Relaxed structures: P21/m Ir4Si5(10-1) on Im-3m W(100)

2 cells of Ir4Si5(10-1) on 9 of W(100), with [010] along [02-1]; the film is strained by +1.9% and −4.1% in the plane and +1.3% along its normal. The learned potential PET-MAD placed the film on the substrate, for up to three pairs of terminations. DFT then relaxed up to 6 Å on each side of the interface, with the rest of the substrate held and the rest of the film rigid, and the same atoms of each slab alone.

The interface (48 Ir, 60 Si and 72 W atoms), relaxed in r2SCAN+rVV10:
180
Lattice="3.1589 6.3177 0 -12.6354 3.1589 0 0 0 43.2" pbc="T T F"
W -4.732 1.579 7.251
W -1.573 1.579 7.251
W -11.05 4.738 7.251
W -7.891 4.738 7.251
W -4.732 4.738 7.251
W -1.573 4.738 7.251
W 1.586 4.738 7.251
W -7.891 7.897 7.251
W -4.732 7.897 7.251
W -12.633 3.159 8.646
W -9.474 3.159 8.646
W -6.315 3.159 8.646
W -3.156 3.159 8.646
W 0.002 3.159 8.646
W -9.474 6.318 8.646
W -6.315 6.318 8.646
W -3.156 6.318 8.646
W 0.002 6.318 8.646
W -4.738 1.579 10.296
W -1.579 1.579 10.296
W -11.056 4.738 10.296
W -7.897 4.738 10.296
W -4.738 4.738 10.296
W -1.579 4.738 10.296
W 1.58 4.738 10.296
W -7.897 7.897 10.296
W -4.738 7.897 10.296
W 0 0 11.84
W -9.476 3.159 11.84
W -6.318 3.159 11.84
W -3.159 3.159 11.84
W 0 3.159 11.84
W -9.477 6.318 11.84
W -6.318 6.318 11.84
W -3.159 6.318 11.84
W 0 6.318 11.84
W -4.742 1.583 13.428
W -1.573 1.569 13.433
W -11.055 4.739 13.444
W -7.899 4.747 13.44
W -4.741 4.743 13.433
W -1.579 4.735 13.428
W 1.579 4.734 13.435
W -7.9 7.9 13.44
W -4.743 7.908 13.435
W -9.498 3.175 15.022
W -6.329 3.185 14.983
W -3.15 3.153 14.977
W 0.009 3.154 15.007
W -9.485 6.324 15.011
W -6.329 6.338 15.016
W -3.166 6.325 14.982
W 0.005 6.306 14.979
W -9.466 9.464 15.021
W -4.738 1.59 16.543
W -1.513 1.538 16.57
W -1.578 4.719 16.576
W 1.566 4.707 16.606
W -11.068 4.753 16.649
W -7.924 4.78 16.611
W -4.727 4.756 16.562
W -7.895 7.904 16.647
W -4.789 7.937 16.577
W -3.026 2.974 18.019
W -6.303 3.291 17.997
W 0.014 6.326 18.042
W -3.242 6.374 18.04
W -9.476 6.352 18.147
W -9.632 3.239 18.235
W -9.477 9.384 18.214
W 0.051 3.134 18.3
W -6.281 6.414 18.267
Si -1.595 4.926 19.312
Si -4.686 8.271 19.252
Si -1.625 1.293 19.446
Ir -4.382 4.405 19.563
Ir -5.223 1.479 19.718
Si -10.007 5.001 20.278
Si -7.946 6.378 20.32
Si -8.381 8.986 20.452
Si -6.204 3.498 20.628
Si -4.339 6.438 20.593
Ir -10.424 7.443 20.569
Ir -2.137 3.185 20.703
Ir -0.135 6.282 20.823
Ir 0.34 1.806 20.934
Ir -6.271 7.994 21.001
Ir -8.106 4.364 21.58
Si -0.063 4.056 21.761
Si -1.551 0.869 22.032
Si -4 4.174 22.001
Si -2.115 7.234 22.011
Ir -4.306 6.486 22.9
Si -8.272 2.436 23.033
Ir -5.924 3.101 22.969
Ir -10.382 3.672 23.027
Si 1.993 4.831 22.979
Ir -1.87 4.99 23.037
Si -6.532 5.544 22.959
Ir -8.575 6.895 22.963
Ir -3.346 1.947 23.09
Si 0.322 1.794 23.372
Ir -1.291 0.453 24.392
Ir 0.393 3.861 24.374
Si -10.164 5.711 24.358
Si -8.67 8.802 24.451
Si -0.634 6.368 24.588
Si -2.157 3.242 24.665
Si -4.782 2.57 24.976
Si -3.203 5.729 24.976
Ir -7.305 2.003 25.15
Si -9.436 3.217 25.198
Ir -5.725 5.162 25.15
Si -7.856 6.376 25.198
Si -7.325 4.006 26.284
Si -5.746 7.164 26.284
Ir -3.553 3.915 26.512
Ir -1.973 7.074 26.512
Si -0.388 0.14 26.677
Ir -1.086 2.506 26.709
Si 1.192 3.299 26.677
Ir -9.376 5.203 26.684
Ir 0.493 5.665 26.709
Ir -7.796 8.362 26.684
Si -3.132 1.618 27.648
Si -1.552 4.777 27.648
Si -6.944 1.822 27.669
Si -5.365 4.981 27.669
Si -9.69 3.301 28.637
Ir -7.409 4.089 28.606
Ir -11.751 4.566 28.632
Si -8.111 6.459 28.637
Ir -5.829 7.248 28.606
Ir -10.172 7.725 28.632
Ir -4.942 2.688 28.812
Ir -3.362 5.846 28.812
Si -1.173 2.588 29.032
Si 0.407 5.747 29.032
Si -0.638 0.229 30.119
Si 0.941 3.388 30.119
Ir -2.772 1.427 30.166
Ir -1.192 4.586 30.166
Si -3.72 4.03 30.349
Si -2.141 7.189 30.349
Si -6.294 3.417 30.695
Si -4.715 6.576 30.695
Ir -8.796 2.864 30.87
Si -10.921 4.071 30.898
Ir -7.217 6.022 30.87
Si -9.341 7.23 30.898
Si -8.819 4.861 32.009
Si -7.24 8.02 32.009
Ir -5.094 4.779 32.253
Ir -10.869 6.049 32.322
Ir -3.515 7.938 32.253
Ir -9.289 9.208 32.322
Si -1.91 0.975 32.373
Ir -2.659 3.4 32.379
Si -0.331 4.134 32.373
Ir -1.079 6.559 32.379
Si -4.656 2.475 33.382
Si -3.077 5.634 33.382
Si -8.446 2.63 33.519
Si -6.866 5.788 33.519
Ir -0.565 2.196 34.016
Ir 1.015 5.355 34.016
Si -11.216 4.115 34.277
Ir -8.915 4.871 34.279
Si -9.637 7.273 34.277
Ir -7.336 8.03 34.279
Ir -6.424 3.478 34.646
Ir -4.845 6.637 34.646
Si -2.543 3.318 34.706
Si -0.964 6.476 34.706
Si -1.955 0.984 35.572
Si -0.376 4.143 35.572
Ir -4.168 2.156 35.819
Ir -2.588 5.315 35.819
Si -4.979 4.699 35.957
Si -3.399 7.858 35.957

The strained slab of P21/m Ir4Si5(10-1) alone (48 Ir and 60 Si atoms), relaxed in r2SCAN+rVV10:
108
Lattice="3.1589 6.3177 0 -12.6354 3.1589 0 0 0 30.24" pbc="T T F"
Si -2.244 5.332 6.666
Si -3.479 1.924 7.052
Ir -4.455 4.393 7.069
Ir -2.707 7.755 7.092
Si -8.124 2.517 7.38
Si -6.558 5.627 7.383
Si -4.324 6.452 8.114
Ir -1.996 3.411 8.164
Ir -0.61 6.092 8.215
Si -6.041 3.355 8.288
Ir 0.389 1.571 8.621
Ir 2.033 5.074 8.646
Si -8.31 8.793 8.617
Si -10.066 5.79 8.665
Si -1.909 1.085 8.846
Ir -6.342 7.556 8.828
Ir -8.022 4.495 8.861
Si 0.032 3.943 9.37
Si -3.842 4.168 9.507
Si -2.26 7.309 9.522
Si -8.181 2.48 10.549
Ir -4.266 6.386 10.479
Ir -3.392 1.869 10.577
Ir -5.86 3.259 10.554
Ir -10.26 3.755 10.613
Ir -1.815 5.007 10.647
Si -6.614 5.659 10.556
Ir -8.716 6.897 10.596
Si 0.256 1.73 10.871
Si 1.873 5.015 10.901
Ir 0.305 3.749 11.99
Si -10.241 5.726 12.03
Si -8.649 8.887 12.032
Ir -1.284 0.631 12.093
Si -2.195 3.196 12.202
Si -0.604 6.386 12.194
Si -4.786 2.599 12.568
Si -3.207 5.758 12.568
Ir -7.309 2.031 12.742
Ir -5.729 5.19 12.742
Si -9.44 3.245 12.79
Si -7.86 6.404 12.79
Si -7.329 4.034 13.875
Si -5.75 7.193 13.875
Ir -3.557 3.944 14.104
Ir -1.977 7.103 14.104
Si -0.392 0.168 14.268
Ir -1.091 2.535 14.3
Si 1.188 3.327 14.268
Ir -9.38 5.232 14.276
Ir 0.489 5.694 14.3
Ir -7.801 8.391 14.276
Si -3.136 1.646 15.24
Si -1.557 4.805 15.24
Si -6.948 1.85 15.261
Si -5.369 5.009 15.261
Si -9.694 3.329 16.228
Ir -7.413 4.118 16.197
Ir -11.755 4.594 16.223
Si -8.115 6.488 16.228
Ir -5.833 7.277 16.197
Ir -10.176 7.753 16.223
Ir -4.946 2.716 16.403
Ir -3.367 5.875 16.403
Si -1.177 2.616 16.623
Si 0.403 5.775 16.623
Si -0.642 0.257 17.71
Si 0.937 3.416 17.71
Ir -2.776 1.456 17.757
Ir -1.196 4.614 17.757
Si -3.724 4.059 17.94
Si -2.145 7.218 17.94
Si -6.298 3.445 18.286
Si -4.719 6.604 18.286
Ir -8.8 2.892 18.461
Si -10.925 4.1 18.489
Ir -7.221 6.051 18.461
Si -9.345 7.259 18.489
Si -8.824 4.89 19.6
Si -7.244 8.049 19.6
Ir -5.099 4.808 19.845
Ir -3.519 7.967 19.845
Ir -10.873 6.078 19.913
Ir -9.293 9.236 19.913
Si -1.915 1.003 19.965
Ir -2.663 3.428 19.971
Si -0.335 4.162 19.965
Ir -1.083 6.587 19.971
Si -4.66 2.504 20.974
Si -3.081 5.662 20.974
Si -8.45 2.658 21.11
Si -6.87 5.817 21.11
Ir -0.569 2.225 21.607
Ir 1.011 5.383 21.607
Si -11.22 4.143 21.868
Ir -8.92 4.9 21.87
Si -9.641 7.302 21.868
Ir -7.34 8.058 21.87
Ir -6.428 3.507 22.237
Ir -4.849 6.666 22.237
Si -2.547 3.346 22.297
Si -0.968 6.505 22.297
Si -1.959 1.013 23.164
Si -0.38 4.172 23.164
Ir -4.172 2.185 23.41
Ir -2.592 5.344 23.41
Si -4.983 4.727 23.548
Si -3.403 7.886 23.548

The interface (48 Ir, 60 Si and 72 W atoms), relaxed in r2SCAN+rVV10:
180
Lattice="3.1589 6.3177 0 -12.6354 3.1589 0 0 0 43.2" pbc="T T F"
W -4.732 1.579 7.157
W -1.573 1.579 7.157
W -11.05 4.738 7.157
W -7.891 4.738 7.157
W -4.732 4.738 7.157
W -1.573 4.738 7.157
W 1.586 4.738 7.157
W -7.891 7.897 7.157
W -4.732 7.897 7.157
W -12.633 3.159 8.552
W -9.474 3.159 8.552
W -6.315 3.159 8.552
W -3.156 3.159 8.552
W 0.002 3.159 8.552
W -9.474 6.318 8.552
W -6.315 6.318 8.552
W -3.156 6.318 8.552
W 0.002 6.318 8.552
W -4.738 1.579 10.203
W -1.579 1.579 10.203
W -11.056 4.738 10.203
W -7.897 4.738 10.203
W -4.738 4.738 10.203
W -1.579 4.738 10.203
W 1.58 4.738 10.203
W -7.897 7.897 10.203
W -4.738 7.897 10.203
W 0 0 11.746
W -9.476 3.159 11.746
W -6.318 3.159 11.746
W -3.159 3.159 11.746
W 0 3.159 11.746
W -9.477 6.318 11.746
W -6.318 6.318 11.746
W -3.159 6.318 11.746
W 0 6.318 11.746
W -4.752 1.57 13.347
W -1.591 1.587 13.336
W -11.052 4.745 13.334
W -7.891 4.744 13.344
W -1.589 4.73 13.346
W 1.578 4.743 13.334
W -7.888 7.897 13.331
W -4.739 4.73 13.355
W -4.736 7.896 13.35
W 0.003 0.011 14.855
W -3.195 3.147 14.93
W -9.46 3.168 14.903
W -6.331 3.162 14.915
W -0.009 3.17 14.902
W -9.457 6.335 14.877
W -6.292 6.313 14.933
W -3.176 6.299 14.932
W -0.036 6.318 14.895
W -4.81 1.553 16.512
W -1.612 1.598 16.452
W -1.623 4.705 16.523
W 1.566 4.743 16.476
W -11.012 4.786 16.459
W -7.897 4.759 16.508
W -7.846 7.902 16.461
W -4.734 4.71 16.582
W -4.716 7.89 16.558
W 0.024 0.124 17.814
W -9.378 6.395 17.963
W -0.066 6.363 17.962
W -3.277 2.911 18.12
W -9.454 3.06 18.103
W -0.103 3.179 18.142
W -6.472 3.256 18.062
W -6.12 6.303 18.114
W -3.117 6.15 18.214
Si -11.076 4.669 19.184
Si 1.762 5.006 19.163
Ir -1.495 1.22 19.983
Si -7.688 6.552 20.024
Ir -4.299 4.572 20.114
Si -7.928 3.317 20.247
Si -2.058 3.621 20.157
Ir -5.698 2.113 20.259
Ir -8.665 8.988 20.283
Ir -0.14 4.863 20.391
Si -4.403 6.926 20.405
Si -0.667 7.149 20.409
Ir -10.134 6.315 20.512
Ir -6.276 8.096 21.251
Si -5.926 3.965 21.795
Si -10.422 4.209 21.808
Ir -8.019 5.059 21.827
Si -0.421 0.636 22.094
Si -8.923 7.539 22.126
Si 1.083 3.913 22.34
Ir -1.334 3.28 22.415
Si -3.553 4.599 22.409
Ir 0.247 6.561 22.517
Si -5.306 1.438 22.609
Si -1.397 5.321 23.537
Si -5.331 7.61 23.461
Si -3.046 2.258 23.574
Ir 0.824 1.92 23.702
Ir 2.406 5.277 23.843
Ir -9.369 3.54 23.932
Si -7.166 4.597 24.03
Ir -7.656 7.029 23.992
Ir -5.027 3.471 24.061
Ir -3.45 6.383 24.104
Si -9.825 6.016 24.846
Si -0.967 3.053 24.929
Si -11.377 2.87 25.008
Si 0.554 6.285 24.961
Si -5.295 1.373 25.923
Ir -3.014 2.162 25.892
Ir -7.356 2.638 25.918
Si -3.716 4.532 25.923
Ir -1.434 5.32 25.892
Ir -5.777 5.797 25.918
Ir -0.547 0.76 26.098
Ir 1.033 3.919 26.098
Si -9.413 3.819 26.318
Si -7.834 6.978 26.318
Si -7.299 4.619 27.405
Si -5.72 7.778 27.405
Ir -9.433 5.817 27.452
Ir -7.853 8.976 27.452
Si 0.675 2.103 27.635
Si 2.254 5.262 27.635
Si -1.891 1.502 27.97
Si -0.312 4.661 27.97
Ir -2.834 4.093 28.144
Ir -1.255 7.252 28.144
Si -6.545 2.148 28.191
Si -4.965 5.307 28.191
Si -4.434 2.937 29.277
Si -2.855 6.096 29.277
Ir -0.662 2.847 29.505
Ir 0.918 6.006 29.505
Ir -6.485 4.135 29.677
Ir -10.831 4.597 29.702
Si -8.553 5.389 29.67
Ir -4.905 7.294 29.677
Ir -9.251 7.756 29.702
Si -6.973 8.548 29.67
Si -0.241 0.55 30.642
Si 1.339 3.708 30.642
Si -2.474 3.912 30.663
Si -0.894 7.071 30.663
Ir -8.851 3.448 31.531
Ir -7.272 6.607 31.531
Ir -4.521 2.992 31.601
Ir -2.942 6.151 31.601
Si -6.796 2.2 31.661
Si -5.217 5.358 31.661
Ir -2.067 1.609 31.857
Ir -0.488 4.767 31.857
Si -10.903 4.645 32.014
Si -9.324 7.804 32.014
Si -8.78 5.435 33.004
Si -7.201 8.594 33.004
Ir 0.11 0.342 33.123
Ir 1.689 3.501 33.123
Si -0.835 2.954 33.387
Si 0.744 6.112 33.387
Si -3.475 2.363 33.718
Si -1.895 5.522 33.718
Si -7.956 2.925 33.838
Si -6.376 6.084 33.838
Ir -5.865 1.698 33.872
Ir -4.286 4.857 33.872
Si -5.881 3.702 35.107
Ir -7.941 4.902 35.087
Si -4.302 6.861 35.107
Ir -6.362 8.061 35.087
Ir -2.163 3.656 35.219
Ir -0.583 6.814 35.219
Ir 0.353 2.275 35.347
Si -11.507 3.094 35.33
Ir 1.932 5.434 35.347
Si -9.928 6.253 35.33
Si -1.673 1.364 36.074
Si -0.094 4.522 36.074

The strained slab of P21/m Ir4Si5(10-1) alone (48 Ir and 60 Si atoms), relaxed in r2SCAN+rVV10:
108
Lattice="3.1589 6.3177 0 -12.6354 3.1589 0 0 0 30.24" pbc="T T F"
Si 0.668 2.091 6.886
Si 1.53 5.679 6.877
Si -7.794 6.989 7.192
Si -0.739 6.812 7.391
Ir -1.589 1.633 7.513
Ir -0.236 4.305 7.48
Si -2.556 3.83 7.601
Ir -10.143 6.579 7.562
Ir -8.787 9.277 7.595
Ir -5.95 1.839 7.84
Ir -4.571 4.983 7.883
Si -8.043 3.06 7.952
Ir -7.971 5.194 8.906
Ir -6.535 8.098 8.941
Si -10.399 4.415 8.974
Si -4.44 6.99 9.069
Si -6.039 3.795 9.171
Si -8.994 7.638 9.331
Si -0.546 0.737 9.483
Si 1.024 3.886 9.476
Ir 0.088 6.486 9.654
Ir -1.528 3.351 9.773
Si -5.211 1.344 9.939
Si -3.662 4.533 9.97
Ir 0.756 2.044 10.936
Si -3.081 2.138 10.877
Si -1.478 5.343 10.878
Ir 2.255 5.239 11.048
Ir -9.431 3.795 11.211
Si -5.615 7.768 11.231
Si -7.208 4.637 11.26
Ir -7.873 6.976 11.288
Ir -5.165 3.316 11.391
Ir -3.561 6.515 11.379
Si -11.499 2.934 12.2
Si -1.071 3.076 12.219
Si -9.927 6.052 12.208
Si 0.483 6.249 12.305
Si -5.418 1.404 13.207
Ir -3.136 2.193 13.176
Ir -7.479 2.67 13.202
Si -3.838 4.563 13.207
Ir -1.557 5.352 13.176
Ir -5.899 5.828 13.202
Ir -0.669 0.791 13.382
Ir 0.91 3.95 13.382
Si -9.536 3.851 13.602
Si -7.956 7.009 13.602
Si -7.422 4.65 14.689
Ir -9.555 5.849 14.735
Si -5.842 7.809 14.689
Ir -7.976 9.007 14.735
Si 0.552 2.134 14.919
Si 2.132 5.293 14.919
Si -2.014 1.533 15.253
Si -0.434 4.692 15.253
Ir -2.957 4.125 15.427
Ir -1.377 7.283 15.427
Si -6.667 2.18 15.475
Si -5.088 5.339 15.475
Si -4.557 2.969 16.561
Si -2.977 6.128 16.561
Ir -0.784 2.878 16.789
Ir 0.795 6.037 16.789
Ir -6.607 4.167 16.961
Ir -10.953 4.628 16.985
Si -8.675 5.421 16.953
Ir -5.028 7.325 16.961
Ir -9.374 7.787 16.985
Si -7.096 8.58 16.953
Si -0.363 0.581 17.925
Si 1.216 3.74 17.925
Si -2.596 3.944 17.946
Si -1.017 7.103 17.946
Ir -8.974 3.479 18.815
Ir -7.394 6.638 18.815
Si -6.919 2.231 18.945
Ir -4.644 3.023 18.885
Si -5.339 5.39 18.945
Ir -3.065 6.182 18.885
Ir -2.19 1.64 19.141
Ir -0.61 4.799 19.141
Si -11.026 4.676 19.298
Si -9.446 7.835 19.298
Si -8.903 5.466 20.288
Si -7.323 8.625 20.288
Ir -0.013 0.374 20.407
Ir 1.566 3.532 20.407
Si -0.958 2.985 20.67
Si 0.622 6.144 20.67
Si -3.597 2.394 21.002
Si -2.018 5.553 21.002
Si -8.079 2.956 21.122
Si -6.499 6.115 21.122
Ir -5.988 1.73 21.156
Ir -4.409 4.889 21.156
Si -6.004 3.733 22.391
Ir -8.064 4.934 22.371
Si -4.425 6.892 22.391
Ir -6.484 8.093 22.371
Ir -2.285 3.687 22.503
Ir -0.706 6.846 22.503
Ir 0.23 2.306 22.63
Si -11.63 3.126 22.614
Ir 1.81 5.465 22.63
Si -10.05 6.285 22.614
Si -1.796 1.395 23.357
Si -0.216 4.554 23.357
